Relaxed crystal structures

HeNb10Ge6 (P-31m), no spin, relaxed in r2SCAN:
{"group": "P-31m", "cell": {"a": 7.687, "c": 5.361}, "sites": [["Nb", "2c", "1/3", "2/3", 0], ["Nb", "2d", "1/3", "2/3", 0.5], ["Nb", "6k", 0.2535, 0, 0.2649], ["Ge", "6k", 0.6086, 0, 0.2472], ["He", "1a", 0, 0, 0]]}

HeZr6Nb4Ge6 (P-31m), no spin, relaxed in r2SCAN:
{"group": "P-31m", "cell": {"a": 8.009, "c": 5.5}, "sites": [["Nb", "2c", "1/3", "2/3", 0], ["Nb", "2d", "1/3", "2/3", 0.5], ["Zr", "6k", 0.2758, 0, 0.2653], ["Ge", "6k", 0.6195, 0, 0.241], ["He", "1a", 0, 0, 0]]}

Ti2Nb3Ge3 (P63/mcm), no spin, relaxed in r2SCAN:
{"group": "P6_3/mcm", "cell": {"a": 7.62, "c": 5.178}, "sites": [["Ti", "4d", "1/3", "2/3", 0], ["Nb", "6g", 0.2432, 0, 0.25], ["Ge", "6g", 0.6022, 0, 0.25]]}

Nb3V2Ge3 (P63/mcm), relaxed in r2SCAN:
{"group": "P6_3/mcm", "cell": {"a": 7.501, "c": 5.068}, "sites": [["V", "4d", "1/3", "2/3", 0], ["Nb", "6g", 0.2415, 0, 0.25], ["Ge", "6g", 0.5982, 0, 0.25]]}

Ti3Nb7Ge6 (P-62m), relaxed in r2SCAN:
{"group": "P-62m", "cell": {"a": 7.663, "c": 5.3}, "sites": [["Nb", "4h", "1/3", "2/3", 0.2479], ["Ti", "3f", 0.2589, 0, 0], ["Ge", "3f", 0.6186, 0, 0], ["Nb", "3g", 0.7532, 0, 0.5], ["Ge", "3g", 0.392, 0, 0.5]]}

Ti5Nb5Ge6 (P-6), relaxed in r2SCAN:
{"group": "P-6", "cell": {"a": 7.625, "c": 5.236}, "sites": [["Nb", "2h", "1/3", "2/3", 0.2471], ["Ti", "2i", "2/3", "1/3", 0.2473], ["Ti", "3j", 0.2579, -0.0031, 0], ["Ge", "3j", 0.6187, 0.0064, 0], ["Nb", "3k", 0.7706, -0.0015, 0.5], ["Ge", "3k", 0.4033, 0.0052, 0.5]]}

Ti5Nb5Ge6 (P-6), relaxed in PBEsol:
{"group": "P-6", "cell": {"a": 7.569, "c": 5.197}, "sites": [["Nb", "2h", "1/3", "2/3", 0.2471], ["Ti", "2i", "2/3", "1/3", 0.247], ["Ti", "3j", 0.2564, -0.003, 0], ["Ge", "3j", 0.6177, 0.0063, 0], ["Nb", "3k", 0.7685, -0.0017, 0.5], ["Ge", "3k", 0.4029, 0.0054, 0.5]]}

Ti5Nb5Ge6 (Amm2), relaxed in r2SCAN:
{"group": "Amm2", "cell": {"a": 5.176, "b": 13.415, "c": 7.492}, "sites": [["Ti", "8f", 0.2518, 0.1661, 0], ["Ti", "2b", 0.5, 0, 0.7264], ["Nb", "2a", 0, 0, 0.2961], ["Nb", "4d", 0, 0.1216, 0.6191], ["Nb", "4e", 0.5, 0.1278, 0.3669], ["Ge", "2a", 0, 0, 0.9001], ["Ge", "2b", 0.5, 0, 0.0972], ["Ge", "4d", 0, 0.2011, 0.2985], ["Ge", "4e", 0.5, 0.1944, 0.6951]]}

Ti5Nb5Ge6 (Cm), relaxed in r2SCAN:
{"group": "Im", "cell": {"a": 10.125, "b": 5.053, "c": 10.132, "beta": 90.01}, "sites": [["Ti", "4b", 0, 0.2505, 0.5], ["Ge", "4b", 0.0009, 0.2487, -0.0019], ["Ti", "2a", 0.0806, 0, 0.2196], ["Ti", "2a", 0.9191, 0, 0.7803], ["Nb", "2a", 0.7793, 0, 0.078], ["Nb", "2a", 0.2223, 0, 0.9231], ["Nb", "2a", 0.4194, 0, 0.7186], ["Ti", "2a", 0.5803, 0, 0.2799], ["Nb", "2a", 0.7208, 0, 0.5771], ["Nb", "2a", 0.2798, 0, 0.4238], ["Ge", "2a", 0.1552, 0, 0.664], ["Ge", "2a", 0.8422, 0, 0.337], ["Ge", "2a", 0.343, 0, 0.1645], ["Ge", "2a", 0.6596, 0, 0.8374]]}

Ti3Nb2Ge3 (I4/m), relaxed in r2SCAN:
{"group": "I4/m", "cell": {"a": 10.108, "c": 5.045}, "sites": [["Ti", "4d", 0, 0.5, 0.25], ["Ge", "4e", 0, 0, 0.2427], ["Ti", "8h", 0.0804, 0.2228, 0], ["Nb", "8h", 0.282, 0.4228, 0], ["Ge", "8h", 0.1588, 0.6626, 0]]}

Ti3Nb2Ge3 (P21/m), relaxed in r2SCAN:
{"group": "P2_1/m", "cell": {"a": 7.669, "b": 5.165, "c": 7.426, "beta": 118.61}, "sites": [["Ti", "4f", 0.3294, 0, 0.1628], ["Nb", "2e", 0.0025, 0.25, 0.2921], ["Nb", "2e", 0.2546, 0.25, 0.7575], ["Ti", "2e", 0.751, 0.25, 0.5045], ["Ge", "2e", -0.0029, 0.25, 0.8992], ["Ge", "2e", 0.4003, 0.25, 0.5027], ["Ge", "2e", 0.6067, 0.25, 0.1116]]}
